Relaxed structures from a DFT study of a free-standing (100) film of 6 cation layers cut from antipolar orthorhombic (Pbca) Hf0.5Zr0.5O2; indexed on a 10.0 × 5.2 × 5.1 Å cell, Hf and Zr in alternate planes, at +3% biaxial strain, bare

They can include metastable forms, forms that only their symmetry keeps from distorting, and reference structures, such as a clean host or a free molecule. Many lattices were held, and may come from another functional. Learned potentials proposed many of the starting structures, and made any amorphous part.

A bulk crystal (Hf0.5Zr0.5O2), relaxed in r2SCAN+rVV10 with the lattice of the film's plane held:
{"group": "Pca2_1", "cell": {"a": 9.765, "b": 5.215, "c": 5.396}, "sites": [["Hf", "4a", 0.1138, 0.9943, 0.4603], ["O", "4a", 0.0242, 0.2498, 0.7343], ["O", "4a", 0.0246, 0.7538, 0.7624], ["O", "4a", 0.2081, 0.619, 0.3777], ["O", "4a", 0.2107, 0.1155, 0.1289], ["Zr", "4a", 0.1142, 0.4953, 0.0364]]}

A film (6 Hf, 24 O and 6 Zr atoms), relaxed in r2SCAN+rVV10:
36
Lattice="5.2153 0 0 0 5.3956 0 0 0 27.9" pbc="T T F"
O 2.254 3.7 6.987
O 4.869 4.497 6.994
Zr 3.881 3.116 7.955
Hf 1.267 5.039 8.052
O 2.582 1.232 8.758
O 0.001 1.47 8.758
O 0.066 4.021 9.412
O 2.657 4.077 9.417
Zr 3.941 0.27 10.184
Hf 1.343 2.445 10.176
O 0.706 0.708 11.118
O 3.289 2.031 11.101
O 0.734 3.386 11.909
O 3.322 4.755 11.934
Zr 3.956 2.924 12.838
Hf 1.354 5.174 12.84
O 0.025 1.272 13.706
O 2.611 1.428 13.706
O 2.619 3.97 14.194
O 0.033 4.126 14.194
Zr 3.905 0.226 15.061
Hf 1.29 2.476 15.059
O 1.911 0.688 15.991
O 4.538 2.057 15.965
O 1.94 3.407 16.781
O 4.571 4.729 16.799
Zr 3.919 2.968 17.715
Hf 1.303 5.143 17.724
O 2.581 1.323 18.487
O 5.206 1.381 18.483
O 0.064 3.931 19.141
O 2.646 4.169 19.142
Hf 1.38 2.343 19.848
Zr 3.983 0.419 19.945
O 0.393 1.005 20.913
O 2.994 1.8 20.905

A film (6 Hf, 24 O and 6 Zr atoms), relaxed in r2SCAN+rVV10:
36
Lattice="5.2153 0 0 0 5.3956 0 0 0 28" pbc="T T F"
O 2.243 3.701 7.012
O 4.858 4.498 7.019
Zr 3.87 3.117 7.979
Hf 1.256 5.041 8.076
O 2.572 1.233 8.783
O 5.206 1.472 8.782
O 0.055 4.022 9.437
O 2.646 4.079 9.441
Zr 3.931 0.272 10.208
Hf 1.333 2.447 10.2
O 0.696 0.71 11.143
O 3.28 2.033 11.126
O 0.726 3.387 11.933
O 3.313 4.756 11.958
Zr 3.947 2.927 12.863
Hf 1.346 5.175 12.864
O 0.017 1.273 13.732
O 2.603 1.432 13.731
O 2.612 3.974 14.217
O 0.026 4.127 14.216
Zr 3.9 0.229 15.086
Hf 1.285 2.478 15.084
O 1.914 0.697 16.025
O 4.54 2.058 15.999
O 1.941 3.408 16.798
O 4.573 4.737 16.813
Zr 3.912 2.971 17.74
Hf 1.3 5.146 17.75
O 0.088 1.357 18.508
O 2.678 1.356 18.517
O 5.211 4.019 19.169
O 2.576 4.083 19.185
Hf 1.281 2.359 19.879
Zr 3.882 0.416 19.985
O 2.367 1.114 20.988
O 4.983 1.708 20.97
